Relaxed structures: Re(0001) on Mo2N(001) (anti-anatase structure)

The metal film is strained to fit the substrate, and the learned potential PET-MAD placed it. DFT then relaxed the substrate's upper half and the film's two nearest planes, with the rest of the film rigid.

The substrate's slab alone (60 Mo and 30 N atoms), relaxed in r2SCAN+rVV10:
90
Lattice="4.2477 8.4955 0 -8.4955 4.2477 0 0 0 30.398" pbc="T T F"
N -0.001 2.123 5.5
N -4.248 6.371 5.5
N -0.001 6.371 5.5
N -4.248 10.618 5.5
N -0.001 10.618 5.5
Mo -8.483 4.249 5.77
Mo -4.236 4.249 5.77
Mo 0.012 4.249 5.77
Mo -4.236 8.496 5.77
Mo 0.012 8.496 5.77
Mo -2.124 2.125 5.861
Mo -6.372 6.373 5.861
Mo -2.124 6.373 5.861
Mo 2.123 6.373 5.861
Mo -2.124 10.621 5.861
Mo -6.368 4.246 7.546
Mo -2.121 4.246 7.546
Mo -6.368 8.494 7.546
Mo -2.121 8.494 7.546
Mo 2.127 8.494 7.546
Mo -0.007 2.123 7.66
Mo -4.254 6.371 7.66
Mo -0.007 6.371 7.66
Mo -4.254 10.619 7.66
Mo -0.007 10.619 7.66
N -0.001 -0.001 7.765
N -4.248 4.247 7.765
N -0.001 4.247 7.765
N -4.248 8.495 7.765
N -0.001 8.495 7.765
Mo -2.124 2.124 9.612
Mo -6.372 6.372 9.612
Mo -2.124 6.372 9.612
Mo 2.124 6.372 9.612
Mo -2.124 10.619 9.612
N -6.372 4.248 9.722
N -2.124 4.248 9.722
N 2.124 4.248 9.722
N -2.124 8.495 9.722
N 2.124 8.495 9.722
Mo 0 0 9.832
Mo -4.248 4.248 9.832
Mo 0 4.248 9.832
Mo -4.248 8.495 9.832
Mo 0 8.495 9.832
Mo 0.001 2.117 11.482
Mo -4.248 6.365 11.482
Mo 0 6.365 11.482
Mo -4.247 10.613 11.482
Mo 0 10.613 11.482
N -2.123 2.136 11.719
N -6.371 6.384 11.721
N -2.123 6.384 11.719
N 2.124 6.385 11.72
N -2.123 10.632 11.721
Mo -6.381 4.257 11.786
Mo -2.133 4.257 11.786
Mo 2.115 4.257 11.787
Mo -2.133 8.505 11.786
Mo 2.114 8.504 11.787
N -4.249 2.132 13.586
N 0 2.132 13.586
N -4.249 6.38 13.587
N -0.001 6.38 13.586
N -4.248 10.627 13.586
Mo -0.002 0.007 13.722
Mo -4.249 4.255 13.721
Mo -0.001 4.255 13.722
Mo -4.25 8.503 13.722
Mo -0.001 8.503 13.721
Mo -2.126 2.133 13.855
Mo -6.374 6.381 13.863
Mo -2.126 6.384 13.856
Mo 2.121 6.379 13.859
Mo -2.125 10.632 13.861
Mo -6.373 4.24 15.517
Mo -2.126 4.239 15.519
Mo -6.374 8.489 15.518
Mo -2.125 8.486 15.518
Mo 2.122 8.488 15.519
Mo -4.241 2.135 15.6
Mo -0.025 2.128 15.6
Mo -4.24 6.383 15.6
Mo -0.014 6.379 15.6
Mo -4.26 10.626 15.6
N 0.002 0.009 15.885
N -4.249 4.262 15.883
N 0.002 4.257 15.883
N -4.248 8.508 15.885
N 0 8.508 15.882

The strained film alone (60 Re atoms), relaxed in r2SCAN+rVV10:
60
Lattice="4.2477 8.4955 0 -8.4955 4.2477 0 0 0 30.398" pbc="T T F"
Re -1.232 1.039 18.108
Re 0.467 3.021 18.108
Re -2.081 3.588 18.108
Re -4.63 4.154 18.108
Re -7.179 4.72 18.108
Re 2.166 5.004 18.108
Re -0.382 5.57 18.108
Re -2.931 6.136 18.108
Re -5.48 6.703 18.108
Re 1.317 7.552 18.108
Re -1.232 8.119 18.108
Re -3.781 8.685 18.108
Re 0.467 10.101 18.108
Re -2.081 10.667 18.108
Re -4.63 11.234 18.108
Re 0.212 1.52 20.271
Re -2.337 2.087 20.271
Re -4.885 2.653 20.271
Re -0.637 4.069 20.271
Re -3.186 4.635 20.271
Re -5.735 5.202 20.271
Re 1.062 6.051 20.271
Re -1.487 6.618 20.271
Re -4.036 7.184 20.271
Re -6.584 7.75 20.271
Re 2.761 8.033 20.271
Re 0.212 8.6 20.271
Re -2.337 9.166 20.271
Re -4.885 9.733 20.271
Re -3.186 11.715 20.271
Re -1.217 1.043 22.64
Re 0.483 3.025 22.64
Re -2.066 3.592 22.64
Re -4.615 4.158 22.64
Re -7.163 4.725 22.64
Re 2.182 5.008 22.64
Re -0.367 5.574 22.64
Re -2.916 6.141 22.64
Re -5.464 6.707 22.64
Re 1.332 7.556 22.64
Re -1.217 8.123 22.64
Re -3.765 8.689 22.64
Re 0.483 10.105 22.64
Re -2.066 10.671 22.64
Re -4.615 11.238 22.64
Re 0.199 1.515 24.865
Re -2.349 2.082 24.865
Re -4.898 2.648 24.865
Re -0.65 4.064 24.865
Re -3.199 4.63 24.865
Re -5.748 5.197 24.865
Re 1.049 6.046 24.865
Re -1.5 6.612 24.865
Re -4.048 7.179 24.865
Re -6.597 7.745 24.865
Re 2.748 8.028 24.865
Re 0.199 8.595 24.865
Re -2.349 9.161 24.865
Re -4.898 9.728 24.865
Re -3.199 11.71 24.865
